Relaxed crystal structures

MgFe2O4 (R-3m), relaxed in r2SCAN:
{"group": "R-3m", "cell": {"a": 3.178, "c": 26.906}, "sites": [["Mg", "3a", 0, 0, 0], ["Fe", "6c", 0, 0, 0.2268], ["O", "6c", 0, 0, 0.2939], ["O", "6c", 0, 0, 0.1257]]}

Mg2Fe2O5 (P-3m1), relaxed in r2SCAN:
{"group": "P-3m1", "cell": {"a": 3.115, "c": 11.698}, "sites": [["O", "1a", 0, 0, 0], ["Mg", "2d", "1/3", "2/3", 0.1027], ["O", "2d", "1/3", "2/3", 0.8059], ["Fe", "2d", "1/3", "2/3", 0.6514], ["O", "2d", "1/3", "2/3", 0.3978]]}

Mg5Fe2O8 (P-3m1), relaxed in r2SCAN:
{"group": "P-3m1", "cell": {"a": 3.049, "c": 19.228}, "sites": [["Mg", "1a", 0, 0, 0], ["O", "2d", "1/3", "2/3", 0.0626], ["Mg", "2d", "1/3", "2/3", 0.8748], ["O", "2c", 0, 0, 0.1877], ["Mg", "2d", "1/3", "2/3", 0.2506], ["O", "2d", "1/3", "2/3", 0.6927], ["Fe", "2d", "1/3", "2/3", 0.5988], ["O", "2d", "1/3", "2/3", 0.4343]]}

Mg5Fe2O8 (P-3m1), relaxed in HSE06:
{"group": "P-3m1", "cell": {"a": 3.056, "c": 19.551}, "sites": [["Mg", "1a", 0, 0, 0], ["O", "2d", "1/3", "2/3", 0.0614], ["Mg", "2d", "1/3", "2/3", 0.8771], ["O", "2c", 0, 0, 0.1843], ["Mg", "2d", "1/3", "2/3", 0.246], ["O", "2d", "1/3", "2/3", 0.698], ["Fe", "2d", "1/3", "2/3", 0.6061], ["O", "2d", "1/3", "2/3", 0.4266]]}

Mg5Ni2O8 (P-3m1), relaxed in r2SCAN:
{"group": "P-3m1", "cell": {"a": 3.021, "c": 19.125}, "sites": [["Mg", "1a", 0, 0, 0], ["O", "2d", "1/3", "2/3", 0.0631], ["Mg", "2d", "1/3", "2/3", 0.8737], ["O", "2c", 0, 0, 0.1892], ["Mg", "2d", "1/3", "2/3", 0.2531], ["O", "2d", "1/3", "2/3", 0.691], ["Ni", "2d", "1/3", "2/3", 0.5979], ["O", "2d", "1/3", "2/3", 0.4353]]}

Mg2CrO4 (Pbcm), relaxed in r2SCAN:
{"group": "Pbcm", "cell": {"a": 3.177, "b": 5.461, "c": 16.24}, "sites": [["Mg", "8e", 0.243, 0.0829, 0.0739], ["Cr", "4d", 0.2377, 0.4304, 0.25], ["O", "4c", 0.7625, 0.25, 0], ["O", "4d", 0.2324, 0.0914, 0.25], ["O", "8e", 0.2831, 0.0874, 0.6383]]}

Mg8Fe2O11 (P-3m1), relaxed in r2SCAN:
{"group": "P-3m1", "cell": {"a": 3.025, "c": 26.59}, "sites": [["O", "1a", 0, 0, 0], ["Mg", "2d", "1/3", "2/3", 0.0454], ["O", "2d", "1/3", "2/3", 0.9092], ["Mg", "2c", 0, 0, 0.1361], ["O", "2d", "1/3", "2/3", 0.1815], ["Mg", "2d", "1/3", "2/3", 0.7731], ["O", "2c", 0, 0, 0.2723], ["Mg", "2d", "1/3", "2/3", 0.3179], ["O", "2d", "1/3", "2/3", 0.6408], ["Fe", "2d", "1/3", "2/3", 0.573], ["O", "2d", "1/3", "2/3", 0.4518]]}

Mg8Fe2O11 (P-1), relaxed in r2SCAN:
{"group": "P-1", "cell": {"a": 5.151, "b": 5.151, "c": 7.833, "alpha": 83.96, "beta": 90.27, "gamma": 80.77}, "sites": [["Mg", "2i", 0.6512, 0.179, 0.2711], ["Mg", "2i", 0.2737, 0.3627, 0.5409], ["Mg", "2i", 0.9116, 0.5401, 0.8232], ["Mg", "2i", 0.1783, 0.9125, 0.357], ["Fe", "2i", 0.5543, 0.7389, 0.0908], ["O", "2i", 0.3439, 0.0914, 0.1384], ["O", "2i", 0.9571, 0.271, 0.4061], ["O", "2i", 0.5941, 0.4489, 0.6841], ["O", "2i", 0.244, 0.607, 0.9535], ["O", "2i", 0.8526, 0.8056, 0.2372], ["O", "1f", 0.5, 0, 0.5]]}

Mg8Fe2O11 (C222), relaxed in r2SCAN:
{"group": "C222", "cell": {"a": 46.428, "b": 4.193, "c": 4.187}, "sites": [["Mg", "2a", 0, 0, 0], ["Mg", "2c", 0.5, 0, 0.5], ["O", "2b", 0, 0.5, 0], ["O", "2d", 0, 0, 0.5], ["Mg", "4e", 0.5454, 0, 0], ["Mg", "4f", 0.0454, 0, 0.5], ["O", "4e", 0.0454, 0, 0], ["O", "4f", 0.5454, 0, 0.5], ["Mg", "4e", 0.0907, 0, 0], ["Mg", "4f", 0.5909, 0, 0.5], ["O", "4e", 0.5907, 0, 0], ["O", "4f", 0.0907, 0, 0.5], ["Mg", "4e", 0.6361, 0, 0], ["Mg", "4f", 0.1361, 0, 0.5], ["O", "4e", 0.1368, 0, 0], ["O", "4f", 0.6359, 0, 0.5], ["Fe", "4e", 0.1845, 0, 0], ["Mg", "4f", 0.6836, 0, 0.5], ["O", "4e", 0.6801, 0, 0], ["O", "4f", 0.1801, 0, 0.5], ["O", "4e", 0.2252, 0, 0], ["O", "4f", 0.7273, 0, 0.5], ["Fe", "4k", 0.25, 0.25, 0.2528]]}

MgFe2O4 (I-43d), relaxed in r2SCAN:
{"group": "I-43d", "cell": {"a": 11.169}, "sites": [["Mg", "12a", 0.375, 0, 0.25], ["Fe", "24d", 0.127, 0, 0.25], ["O", "48e", 0.1341, 0.2475, 0.0297]]}
